Relaxed structures from a DFT study of B on Si's site next to B on Si's site in Si3N4 (P63/m)

They can include metastable forms and reference structures, such as a clean host or a free molecule. Learned potentials proposed many of the starting structures, and made any amorphous part.

A periodic cell (B2N96Si70, charge -2), relaxed in r2SCAN:
168
Lattice="0 -13.173 0 11.4081 -6.5865 0 -3.8027 6.5865 11.6245" pbc="T T T"
Si 7.414 -10.501 0.632
N 8.623 -15.35 0.718
Si 5.399 -14.675 0.716
Si 10.021 -14.313 0.699
N 5.239 -12.949 0.702
N 1.384 -11.199 0.722
N 9 -11.19 0.683
Si -0.209 -10.5 0.716
N -0.006 -8.781 0.72
N 4.817 -8.751 0.734
N 7.611 -8.777 0.734
Si 1.588 -8.104 0.73
Si 9.199 -8.11 0.72
Si 6.233 -7.744 0.733
N 1.413 -6.379 0.742
N 9.02 -6.38 0.73
N 5.178 -4.631 0.743
Si 3.597 -3.913 0.744
N 1.02 -2.179 0.725
N 3.807 -2.19 0.73
Si 2.419 -1.156 0.72
Si 9.818 -11.645 2.134
N 6.603 -10.986 2.133
N 10.396 -17.583 2.177
Si 7.816 -15.845 2.173
N 6.232 -15.135 2.173
N 2.394 -13.377 2.178
N 9.997 -13.376 2.166
Si 5.204 -12.004 2.154
Si 2.217 -11.651 2.18
N 3.808 -10.973 2.182
Si 4.015 -9.255 2.185
N 2.424 -8.555 2.188
N 10.039 -8.551 2.182
N 6.197 -6.792 2.194
Si 1.391 -5.425 2.195
Si 8.989 -5.43 2.179
Si 6.013 -5.067 2.214
N 0.008 -4.389 2.181
N 2.798 -4.407 2.211
N 7.607 -4.388 2.182
Si 0.213 -2.673 2.179
N 8.626 -15.348 3.627
Si 5.399 -14.683 3.63
Si 10.023 -14.322 3.623
N 5.218 -12.955 3.615
N 1.377 -11.204 3.637
N 8.989 -11.201 3.608
Si -0.208 -10.495 3.635
Si 7.401 -10.496 3.598
N 0 -8.776 3.631
N 4.818 -8.756 3.642
N 7.607 -8.778 3.635
Si 1.592 -8.097 3.643
Si 9.198 -8.103 3.634
N 9.021 -6.378 3.633
N 1.019 -2.171 3.636
N 3.808 -2.19 3.635
Si 2.426 -1.154 3.637
Si 6.225 -7.734 3.655
N 1.42 -6.371 3.653
N 5.193 -4.612 3.679
Si 3.609 -3.913 3.683
Si 5.186 -12.011 5.077
Si 2.207 -11.657 5.1
N 3.798 -10.971 5.091
N 6.592 -10.992 5.064
Si 4.013 -9.251 5.101
N 2.421 -8.555 5.097
N -1.421 -6.793 5.083
N 6.197 -6.787 5.1
Si 1.412 -5.416 5.117
Si 8.982 -5.431 5.094
Si -1.588 -5.063 5.071
N 0.009 -4.39 5.084
N 2.82 -4.41 5.145
N 7.613 -4.389 5.083
Si 0.211 -2.67 5.094
Si 7.816 -2.679 5.088
N -1.379 -1.969 5.09
N 6.241 -1.955 5.077
N 2.399 -0.208 5.092
N -1.016 2.173 5.086
Si 6.014 -5.06 5.179
N 8.616 -15.372 6.546
N 5.21 -12.964 6.523
N 8.983 -11.192 6.528
Si 7.389 -10.486 6.531
N -0.008 -8.782 6.541
Si 9.184 -8.102 6.547
Si -1.403 -7.751 6.542
N 9.003 -6.38 6.542
N 1.014 -2.164 6.541
N 3.818 -2.205 6.533
Si 5.398 -1.523 6.541
Si 2.441 -1.175 6.548
N 1.358 -11.223 6.556
Si -0.232 -10.506 6.558
N 4.819 -8.753 6.551
N 7.587 -8.768 6.551
Si 1.584 -8.093 6.552
Si 6.211 -7.68 6.589
N 1.43 -6.367 6.564
N 5.236 -4.639 6.651
Si 3.663 -3.945 6.651
Si 5.178 -12.041 7.995
N 3.796 -10.989 7.996
N 6.586 -11.012 7.986
Si 4.007 -9.266 7.996
N 2.414 -8.573 7.996
N -1.427 -6.792 7.987
N 6.178 -6.695 8.002
Si 1.459 -5.39 8.025
Si -1.575 -5.061 7.984
B 5.958 -5.047 8.024
N 0.019 -4.393 7.99
N 7.477 -4.43 8.01
Si 0.214 -2.674 7.999
Si 7.765 -2.739 7.994
N -1.382 -1.976 7.994
N 6.238 -1.934 7.985
N 2.416 -0.234 8.007
Si -2.534 1.166 8.002
Si 2.206 1.487 8.007
N -1.075 2.174 7.999
N 2.844 -4.386 8.095
N 5.148 -4.594 9.334
Si 7.394 -10.488 9.436
N -0.014 -8.792 9.445
N 4.82 -8.763 9.44
N 7.587 -8.77 9.436
Si 1.578 -8.105 9.445
Si -1.403 -7.753 9.436
Si 6.207 -7.684 9.41
N 1.403 -6.389 9.443
N -2.417 -4.603 9.441
B 3.685 -3.961 9.397
N 3.798 -2.327 9.44
N 0.995 -2.154 9.45
Si 5.349 -1.6 9.437
Si -2.223 -1.517 9.447
Si 2.471 -1.242 9.45
N 5.184 0.167 9.443
Si -0.237 2.66 9.448
N -2.794 4.389 9.435
N -2.403 0.204 9.456
N 1.353 1.946 9.453
Si 5.963 -5.037 10.778
N 2.876 -4.405 10.782
Si 5.178 -12.039 10.885
N 3.797 -10.987 10.895
N 6.587 -11.01 10.889
Si 4.012 -9.267 10.887
N 2.422 -8.567 10.894
N -1.422 -6.795 10.891
N 6.185 -6.777 10.884
Si 1.472 -5.392 10.859
Si -1.566 -5.064 10.89
N 0.029 -4.393 10.9
N 7.593 -4.394 10.894
Si 0.215 -2.673 10.897
Si 7.807 -2.686 10.89
N -1.382 -1.977 10.904
N 6.235 -1.966 10.9
N 2.412 -0.229 10.895
Si -2.444 1.157 10.904
Si 2.205 1.493 10.903
N -1.026 2.171 10.919
